Relaxed structures: Im-3m Na(110) on P-3m1 TiSe2(0001)

5 cells of Na(110) on 6 of TiSe2(0001), with [1-13] along [11-20]; the film is strained by +3.8% and +1.7% in the plane and −2.2% along its normal. The learned potential PET-MAD placed the film on the substrate, for up to three pairs of terminations. DFT then relaxed up to 6 Å on each side of the interface, with the rest of the substrate held and the rest of the film rigid, and the same atoms of each slab alone.

The interface (Na20Se24Ti12), relaxed in r2SCAN+rVV10:
56
Lattice="-7.0923 0 0 1.7731 -9.2132 0 0 0 33.6" pbc="T T F"
Se -3.548 -8.19 6.823
Se -0.002 -8.19 6.823
Se -5.322 -5.119 6.823
Se -1.775 -5.119 6.823
Se -3.548 -2.047 6.823
Se -0.002 -2.047 6.823
Ti -3.554 -6.153 8.341
Ti -0.008 -6.153 8.341
Ti -5.327 -3.082 8.341
Ti -1.781 -3.082 8.341
Ti -3.554 -0.011 8.341
Ti -0.008 -0.011 8.341
Se -5.322 -7.163 9.862
Se -1.776 -7.163 9.862
Se -3.549 -4.092 9.862
Se -0.003 -4.092 9.862
Se -5.322 -1.021 9.862
Se -1.776 -1.021 9.862
Se -3.559 -8.215 12.818
Se -0.001 -8.2 12.829
Se -5.331 -5.113 12.791
Se -1.785 -5.133 12.79
Se -3.551 -2.041 12.804
Se 0.001 -2.042 12.816
Ti -1.785 -9.204 14.306
Ti 1.761 -9.19 14.334
Ti -3.579 -6.136 14.268
Ti -0.004 -6.106 14.284
Ti -1.78 -3.059 14.277
Ti -5.326 -3.035 14.299
Se -3.54 -4.128 15.822
Se -5.358 -7.163 15.882
Se -1.779 -7.119 15.864
Se 0.004 -4.042 15.854
Se -5.282 -1 15.925
Se -1.795 -1.035 15.887
Na -3.664 -6.231 17.913
Na -0.021 -1.878 17.927
Na -1.381 -8.88 18.01
Na -0.041 -5.82 17.967
Na -3.771 -2.679 18.095
Na 0.968 -8.074 20.878
Na -5.462 -4.348 20.988
Na -4.817 -0.669 21.045
Na -2.196 -6.223 21.086
Na -1.623 -2.552 21.051
Na -1.038 -8.97 23.985
Na -4.229 -7.128 23.985
Na -0.328 -5.285 23.985
Na -3.52 -3.442 23.985
Na -6.712 -1.6 23.985
Na 0.913 -8.045 26.875
Na -2.279 -6.202 26.875
Na -5.47 -4.36 26.875
Na -1.569 -2.517 26.875
Na -4.761 -0.674 26.875

The strained slab of Im-3m Na(110) alone (Na20), relaxed in r2SCAN+rVV10:
20
Lattice="-7.0923 0 0 1.7731 -9.2132 0 0 0 22.4" pbc="T T F"
Na -1.046 -8.942 6.898
Na -4.239 -7.098 6.888
Na -0.336 -5.258 6.885
Na -3.535 -3.419 6.895
Na -6.725 -1.577 6.886
Na 0.905 -8.04 9.73
Na -2.287 -6.187 9.729
Na -5.483 -4.354 9.727
Na -1.582 -2.505 9.733
Na -4.774 -0.664 9.729
Na -1.045 -8.969 12.626
Na -4.236 -7.126 12.626
Na -0.336 -5.283 12.626
Na -3.527 -3.441 12.626
Na -6.719 -1.598 12.626
Na 0.906 -8.043 15.515
Na -2.286 -6.201 15.515
Na -5.477 -4.358 15.515
Na -1.576 -2.515 15.515
Na -4.768 -0.673 15.515
